Relaxed surfaces of LaScCo2C2 (P21)

Miller indices refer to the conventional cell with roughly a = 5.4 Å, b = 5.5 Å, c = 6.2 Å, beta = 120.8°. A slab's termination, or an adsorbate's site, needn't be the most stable one. Unless it was free, the lattice is the bulk crystal's, which may come from another functional.

A (100) slab (12 C, 12 Co, 6 La and 6 Sc atoms), relaxed in PBEsol:
36
Lattice="5.3974 0 0 0 6.2746 0 0 0 28.1621" pbc="T T F"
La 0.715 6.17 7.621
Sc 3.886 2.948 8.133
C 1.977 4.179 8.745
Co 1.379 2.372 8.823
C 2.704 1.024 8.892
Co 3.301 5.473 8.992
Co 0.259 4.299 9.55
C 5.297 2.44 9.932
Co 4.17 1.051 10.075
C 4.652 5.563 10.518
Sc 1.343 0.485 10.845
La 2.984 3.52 11.111
La 0.266 3.506 12.483
Sc 4.025 0.245 12.61
C 1.98 1.453 13.034
Co 1.49 5.928 13.372
C 2.726 4.628 13.645
Co 3.119 2.766 13.861
Co 0.421 1.507 14.301
C 0.027 5.919 14.517
Co 4.189 4.619 14.79
C 4.678 2.82 15.128
Sc 1.327 4.028 15.552
La 2.964 0.767 15.679
La 0.286 0.753 17.051
Sc 4.042 3.788 17.317
C 1.954 4.984 17.644
Co 1.471 3.221 18.087
C 2.598 1.833 18.23
Co 2.957 6.248 18.612
Co 0.602 5.074 19.17
Co 4.078 1.901 19.339
C 0.005 3.248 19.27
C 4.676 0.094 19.417
Sc 1.188 1.325 20.03
La 3.414 4.377 20.541

A (110) slab (12 C, 12 Co, 6 La and 6 Sc atoms), relaxed in PBEsol with the first 12 atoms held:
36
Lattice="6.2746 0 0 -2.7589 7.1267 0 0 0 25.6996" pbc="T T F"
La 3.485 3.307 11.345
La 3.546 0.323 12.017
Co -1.652 5.937 12.127
C 2.825 5.767 12.703
Co -0.35 2.975 12.825
Co 1.508 4.385 12.843
C -0.346 4.84 12.765
C 1.447 2.381 12.908
C 4.618 2.183 13.816
Sc 0.239 0.561 13.914
Co 2.765 2.039 14.255
Sc 4.033 4.505 14.355
La 0.047 0.643 7.914
La 3.747 4.11 8.295
Co 1.035 2.836 8.82
C 2.476 1.783 8.992
Co -0.334 7.063 9.299
Co 4.258 1.342 9.373
C -0.759 2.775 9.384
C 1.444 6.593 9.581
C -1.667 6.189 10.182
Sc 0.229 4.643 10.374
Co 2.815 5.965 10.612
Sc 0.537 1.418 10.914
La 0.768 6.26 14.795
Co 4.628 1.826 15.644
La 0.725 3.183 15.942
C 2.85 1.502 16.124
C 5.969 0.723 16.288
C -1.324 5.386 16.289
Co 3.154 6.018 16.409
Co 1.528 0.245 16.501
Sc 3.748 3.744 17.328
C 1.771 5.301 17.31
Co 0.004 5.374 17.525
Sc 4.086 0.38 17.741
